Relaxed surfaces of Li4CoNi2CuSn4 (P21/m)

Miller indices refer to the conventional cell with roughly a = 9.4 Å, b = 4.4 Å, c = 9.7 Å, beta = 110.7°. A slab's termination, or an adsorbate's site, needn't be the most stable one. Unless it was free, the lattice is the bulk crystal's, which may come from another functional.

A (10-2) slab (8 Co, 8 Cu, 32 Li, 16 Ni and 32 Sn atoms, net moment 0.1 μB), relaxed in r2SCAN with the first 54 atoms held:
96
Lattice="4.3762 0 0 0 17.6616 0 0 0 33.6103" pbc="T T F"
Cu 3.282 2.998 11.556
Li 1.094 1.61 11.683
Sn 3.282 5.63 11.876
Sn 1.094 8.972 12.005
Sn 3.282 12.924 12.212
Co 3.282 10.299 12.384
Ni 1.094 14.208 12.643
Ni 3.282 0.52 12.734
Sn 1.094 16.783 12.747
Li 1.094 4.053 13.111
Li 3.282 7.855 13.513
Li 1.094 11.497 13.509
Li 3.282 15.299 13.911
Ni 1.094 1.171 14.288
Sn 3.282 2.57 14.275
Ni 3.282 5.144 14.38
Co 1.094 9.053 14.638
Sn 1.094 6.429 14.81
Sn 3.282 10.38 15.018
Sn 1.094 13.722 15.146
Li 3.282 0.08 15.339
Cu 1.094 16.355 15.466
Li 1.094 3.733 15.712
Li 3.282 7.634 16.175
Cu 3.282 12.674 16.421
Li 1.094 11.286 16.548
Sn 3.282 15.306 16.741
Sn 1.094 0.987 16.869
Sn 3.282 4.938 17.077
Co 3.282 2.314 17.249
Ni 1.094 6.222 17.507
Sn 1.094 8.797 17.611
Ni 3.282 10.196 17.599
Li 1.094 13.729 17.976
Li 1.094 3.511 18.374
Li 3.282 17.531 18.378
Li 3.282 7.314 18.776
Sn 3.282 12.246 19.14
Ni 1.094 10.847 19.153
Ni 3.282 14.821 19.244
Co 1.094 1.068 19.503
Sn 1.094 16.105 19.674
Sn 3.282 2.395 19.882
Sn 1.094 5.737 20.01
Li 3.282 9.756 20.204
Cu 1.094 8.369 20.331
Li 1.094 13.409 20.576
Li 3.282 17.31 21.04
Cu 3.282 4.688 21.285
Li 1.094 3.301 21.412
Sn 3.282 7.32 21.606
Sn 1.094 10.663 21.734
Sn 3.282 14.614 21.942
Co 3.282 11.99 22.113
Sn 1.094 17.19 7.138
Sn 3.282 3.287 7.438
Co 3.282 0.677 7.691
Sn 1.094 7.173 7.752
Ni 1.094 4.558 7.901
Li 1.094 11.887 8.166
Ni 3.282 8.321 8.288
Li 3.282 15.675 8.392
Li 1.094 1.899 8.608
Li 3.282 5.775 8.874
Ni 1.094 9.151 9.422
Sn 3.282 10.561 9.483
Ni 3.282 13.092 9.667
Co 1.094 16.998 9.738
Sn 1.094 14.36 9.775
Sn 3.282 0.683 10.185
Sn 1.094 4.088 10.3
Cu 1.094 6.721 10.477
Li 3.282 8.079 10.635
Li 1.094 11.719 10.853
Li 3.282 15.569 11.237
Ni 1.094 15.901 22.306
Sn 1.094 0.811 22.409
Ni 3.282 2.207 22.484
Li 1.094 5.712 22.846
Li 3.282 9.571 23.239
Li 1.094 13.275 23.351
Li 3.282 17.147 23.666
Ni 1.094 2.88 23.932
Sn 3.282 4.282 24.003
Ni 3.282 6.875 24.06
Co 1.094 10.741 24.297
Sn 1.094 8.114 24.444
Sn 3.282 11.999 24.808
Sn 1.094 15.688 24.874
Cu 1.094 0.606 25.112
Li 3.282 1.964 25.376
Li 1.094 5.435 25.466
Cu 3.282 14.51 25.523
Li 3.282 9.259 25.848
Li 1.094 13.062 26.25
Sn 3.282 17.014 26.57

A (10-2) slab (8 Co, 8 Cu, 32 Li, 16 Ni and 32 Sn atoms, net moment 0.6 μB), relaxed in r2SCAN with the first 58 atoms held:
96
Lattice="4.3762 0 0 0 17.6616 0 0 0 34.5388" pbc="T T F"
Ni 1.094 14.208 11.536
Ni 3.282 0.52 11.628
Sn 1.094 16.783 11.64
Li 1.094 4.053 12.005
Li 3.282 7.855 12.407
Li 1.094 11.497 12.403
Li 3.282 15.299 12.805
Ni 1.094 1.171 13.182
Sn 3.282 2.57 13.169
Ni 3.282 5.144 13.273
Co 1.094 9.053 13.532
Sn 1.094 6.429 13.703
Sn 3.282 10.38 13.911
Sn 1.094 13.722 14.039
Li 3.282 0.08 14.233
Cu 1.094 16.355 14.36
Li 1.094 3.733 14.605
Li 3.282 7.634 15.069
Cu 3.282 12.674 15.314
Li 1.094 11.286 15.441
Sn 3.282 15.306 15.635
Sn 1.094 0.987 15.763
Sn 3.282 4.938 15.971
Co 3.282 2.314 16.142
Ni 1.094 6.222 16.401
Sn 1.094 8.797 16.505
Ni 3.282 10.196 16.493
Li 1.094 13.729 16.869
Li 1.094 3.511 17.267
Li 3.282 17.531 17.271
Li 3.282 7.314 17.67
Ni 1.094 10.847 18.046
Sn 3.282 12.246 18.034
Ni 3.282 14.821 18.138
Co 1.094 1.068 18.396
Sn 1.094 16.105 18.568
Sn 3.282 2.395 18.776
Sn 1.094 5.737 18.904
Li 3.282 9.756 19.098
Cu 1.094 8.369 19.224
Li 1.094 13.409 19.47
Li 3.282 17.31 19.933
Cu 3.282 4.688 20.179
Li 1.094 3.301 20.306
Sn 3.282 7.32 20.499
Sn 1.094 10.663 20.628
Sn 3.282 14.614 20.835
Co 3.282 11.99 21.007
Ni 1.094 15.898 21.265
Sn 1.094 0.812 21.37
Ni 3.282 2.21 21.357
Li 1.094 5.743 21.734
Li 3.282 9.546 22.136
Li 1.094 13.187 22.132
Li 3.282 16.99 22.534
Ni 1.094 2.862 22.911
Sn 3.282 4.26 22.898
Ni 3.282 6.835 23.003
Li 1.094 11.775 7.191
Li 3.282 15.712 7.461
Sn 3.282 10.408 8.463
Li 3.282 7.54 8.559
Ni 1.094 9.177 8.581
Ni 3.282 12.962 8.64
Sn 1.094 14.242 8.671
Sn 3.282 0.582 9.002
Sn 1.094 4.175 8.991
Co 1.094 16.811 9.1
Cu 1.094 6.711 9.706
Li 1.094 11.671 9.808
Cu 3.282 2.947 10.25
Li 3.282 15.494 10.158
Li 1.094 1.627 10.482
Sn 3.282 5.521 10.72
Sn 1.094 8.959 10.976
Sn 3.282 12.891 11.214
Co 3.282 10.312 11.308
Co 1.094 10.731 23.231
Sn 1.094 8.152 23.324
Sn 3.282 12.084 23.563
Sn 1.094 15.522 23.819
Li 3.282 1.754 24.057
Cu 1.094 0.434 24.289
Li 1.094 5.548 24.381
Li 3.282 9.372 24.731
Cu 3.282 14.332 24.833
Co 3.282 4.231 25.438
Sn 1.094 2.799 25.537
Sn 3.282 16.868 25.547
Sn 3.282 6.801 25.868
Ni 1.094 8.081 25.898
Ni 3.282 11.866 25.958
Li 1.094 13.503 25.979
Sn 1.094 10.635 26.076
Li 1.094 5.331 27.078
Li 3.282 9.268 27.348

A (001) slab (8 Co, 8 Cu, 32 Li, 16 Ni and 32 Sn atoms), relaxed in r2SCAN with the first 48 atoms held:
96
Lattice="4.3762 0 0 0 18.7011 0 0 0 31.2653" pbc="T T F"
Sn 1.094 0.182 11.631
Sn 1.094 9.533 11.631
Ni 3.282 5.029 11.668
Ni 3.282 14.379 11.668
Li 1.094 3.13 12.071
Li 1.094 12.481 12.071
Li 3.282 7.794 12.338
Li 3.282 17.145 12.338
Co 3.282 1.118 12.646
Co 3.282 10.469 12.646
Sn 1.094 5.902 12.704
Sn 1.094 15.252 12.704
Sn 3.282 3.449 13.864
Co 1.094 8.232 13.922
Sn 3.282 12.8 13.864
Co 1.094 17.583 13.922
Li 1.094 1.556 14.23
Li 1.094 10.907 14.23
Li 3.282 6.221 14.497
Li 3.282 15.571 14.497
Ni 1.094 4.322 14.9
Sn 3.282 9.168 14.937
Ni 1.094 13.672 14.9
Sn 3.282 18.519 14.937
Sn 1.094 6.467 16.328
Sn 1.094 15.817 16.328
Li 3.282 4.594 16.551
Li 3.282 13.945 16.551
Li 1.094 9.146 16.715
Li 1.094 18.497 16.715
Sn 1.094 2.605 16.785
Sn 1.094 11.956 16.785
Ni 3.282 7.668 17.045
Ni 3.282 17.018 17.045
Cu 3.282 1.046 17.328
Cu 3.282 10.397 17.328
Cu 1.094 4.686 18.428
Cu 1.094 14.037 18.428
Ni 1.094 7.416 18.711
Ni 1.094 16.766 18.711
Sn 3.282 3.128 18.971
Li 3.282 5.937 19.042
Sn 3.282 12.478 18.971
Li 3.282 15.288 19.042
Li 1.094 1.139 19.205
Li 1.094 10.489 19.205
Sn 3.282 8.617 19.428
Sn 3.282 17.967 19.428
Li 1.094 3.498 7.033
Li 1.094 12.849 7.033
Li 3.282 8.325 7.142
Li 3.282 17.675 7.142
Sn 1.094 0.853 7.342
Sn 1.094 10.203 7.342
Sn 1.094 6.198 7.486
Sn 1.094 15.549 7.486
Ni 3.282 1.981 7.988
Ni 3.282 11.331 7.988
Cu 3.282 4.539 8.163
Cu 3.282 13.89 8.163
Cu 1.094 8.276 9.159
Cu 1.094 17.627 9.159
Ni 1.094 1.774 9.665
Sn 3.282 6.694 9.699
Ni 1.094 11.124 9.665
Sn 3.282 16.045 9.699
Li 3.282 0.184 9.831
Li 3.282 9.535 9.831
Li 1.094 4.703 9.935
Li 1.094 14.053 9.935
Sn 3.282 2.892 10.328
Sn 3.282 12.243 10.328
Sn 1.094 5.958 20.8
Sn 1.094 15.309 20.8
Ni 3.282 1.421 20.854
Ni 3.282 10.772 20.854
Li 1.094 8.901 21.302
Li 1.094 18.251 21.302
Li 3.282 4.206 21.486
Li 3.282 13.557 21.486
Sn 1.094 2.452 21.817
Co 3.282 6.909 21.796
Sn 1.094 11.803 21.817
Co 3.282 16.259 21.796
Co 1.094 4.731 22.984
Co 1.094 14.082 22.984
Sn 3.282 9.122 23.166
Sn 3.282 18.472 23.166
Ni 1.094 0.75 23.588
Ni 1.094 10.101 23.588
Li 1.094 7.334 23.696
Li 1.094 16.685 23.696
Li 3.282 2.553 23.878
Li 3.282 11.904 23.878
Sn 3.282 5.479 23.987
Sn 3.282 14.829 23.987

A (10-1) slab (8 Co, 8 Cu, 32 Li, 16 Ni and 32 Sn atoms), relaxed in r2SCAN with the first 44 atoms held:
96
Lattice="4.3762 0 0 0 21.6602 0 0 0 29.9676" pbc="T T F"
Co 3.282 0.982 11.618
Co 3.282 11.812 11.618
Cu 1.094 7.776 11.652
Cu 1.094 18.606 11.652
Sn 1.094 10.455 11.875
Sn 1.094 21.286 11.875
Li 1.094 2.557 12.085
Li 1.094 13.387 12.085
Sn 1.094 5.28 12.548
Sn 1.094 16.11 12.548
Sn 3.282 7.412 13.262
Sn 3.282 18.242 13.262
Li 3.282 10.135 13.725
Li 3.282 20.965 13.725
Sn 3.282 2.237 13.935
Sn 3.282 13.067 13.935
Co 1.094 0.881 14.192
Cu 3.282 4.916 14.158
Co 1.094 11.711 14.192
Cu 3.282 15.746 14.158
Li 1.094 3.734 14.894
Li 1.094 14.564 14.894
Li 1.094 6.557 15.073
Li 1.094 17.388 15.073
Sn 1.094 9.443 15.524
Sn 1.094 20.273 15.524
Ni 3.282 8.103 15.716
Ni 3.282 18.933 15.716
Li 3.282 0.303 16.202
Li 3.282 11.133 16.202
Ni 3.282 3.231 16.324
Ni 3.282 14.062 16.324
Sn 3.282 5.755 16.78
Sn 3.282 16.585 16.78
Sn 1.094 1.988 16.963
Sn 1.094 12.818 16.963
Ni 1.094 4.511 17.419
Ni 1.094 15.341 17.419
Li 1.094 7.44 17.541
Li 1.094 18.27 17.541
Ni 1.094 10.47 18.026
Ni 1.094 21.3 18.026
Sn 3.282 9.13 18.219
Sn 3.282 19.96 18.219
Li 1.094 0.465 7.175
Li 1.094 11.295 7.175
Sn 1.094 3.362 7.653
Sn 1.094 14.192 7.653
Ni 3.282 2.214 8.002
Ni 3.282 13.044 8.002
Li 3.282 5.204 8.1
Li 3.282 16.034 8.1
Ni 3.282 8.118 8.833
Ni 3.282 18.948 8.833
Sn 3.282 10.687 8.904
Sn 3.282 21.517 8.904
Sn 1.094 6.943 8.965
Sn 1.094 17.773 8.965
Ni 1.094 9.439 9.518
Ni 1.094 20.269 9.518
Li 1.094 1.471 9.695
Li 1.094 12.301 9.695
Ni 1.094 4.56 10.072
Ni 1.094 15.39 10.072
Sn 3.282 3.254 10.353
Sn 3.282 14.084 10.353
Li 3.282 6.176 10.67
Li 3.282 17.006 10.67
Li 3.282 9.025 11.048
Li 3.282 19.855 11.048
Li 3.282 1.224 18.717
Li 3.282 12.054 18.717
Li 3.282 4.018 18.886
Li 3.282 14.849 18.886
Cu 1.094 2.93 19.607
Cu 1.094 13.76 19.607
Sn 1.094 5.537 19.724
Sn 1.094 16.367 19.724
Li 1.094 8.787 20.031
Li 1.094 19.617 20.031
Co 3.282 7.002 20.134
Co 3.282 17.832 20.134
Sn 1.094 0.551 20.506
Sn 1.094 11.381 20.506
Sn 3.282 2.485 21.37
Sn 3.282 13.315 21.37
Co 1.094 7.109 21.678
Co 1.094 17.939 21.678
Cu 3.282 10.721 21.752
Cu 3.282 21.551 21.752
Li 3.282 5.209 21.993
Li 3.282 16.039 21.993
Sn 3.282 8.235 22.422
Sn 3.282 19.066 22.422
Li 1.094 9.797 22.999
Li 1.094 20.627 22.999

A (100) slab (4 Co, 4 Cu, 16 Li, 8 Ni and 16 Sn atoms, net moment 0.3 μB), relaxed in r2SCAN with the first 24 atoms held:
48
Lattice="4.3762 0 0 0 9.875 0 0 0 31.0199" pbc="T T F"
Cu 1.094 3.472 11.39
Li 3.282 9.126 11.402
Li 3.282 1.759 12.163
Sn 1.094 7.575 12.356
Sn 3.282 4.548 12.641
Ni 1.094 0.322 13.021
Ni 3.282 6.931 13.548
Sn 1.094 2.705 13.928
Sn 3.282 9.554 14.213
Li 1.094 5.495 14.406
Cu 3.282 3.782 15.179
Li 1.094 8.002 15.167
Li 1.094 0.712 15.84
Sn 3.282 6.388 16.067
Li 1.094 3.669 16.568
Co 3.282 9.274 16.828
Sn 3.282 2.007 17.199
Ni 1.094 6.161 17.447
Ni 3.282 4.519 17.823
Sn 1.094 8.672 18.07
Co 1.094 1.406 18.441
Li 3.282 7.01 18.701
Sn 1.094 4.291 19.203
Li 3.282 0.092 19.429
Li 1.094 6.964 7.051
Sn 3.282 3.231 7.485
Li 1.094 0.523 7.576
Co 3.282 5.897 8.241
Sn 3.282 8.529 8.3
Ni 1.094 2.727 8.862
Ni 3.282 1.144 9.12
Sn 1.094 5.213 9.382
Co 1.094 7.858 9.633
Li 3.282 3.559 10.117
Sn 1.094 0.804 10.464
Li 3.282 6.575 10.736
Li 3.282 2.687 20.007
Cu 1.094 6.829 20.317
Sn 1.094 1.125 21.03
Li 3.282 5.213 20.977
Sn 3.282 8.002 21.329
Ni 1.094 3.75 21.669
Ni 3.282 0.493 22.161
Sn 3.282 2.999 22.763
Sn 1.094 5.856 23.007
Li 1.094 8.775 22.991
Cu 3.282 7.004 23.637
Li 1.094 1.72 23.799
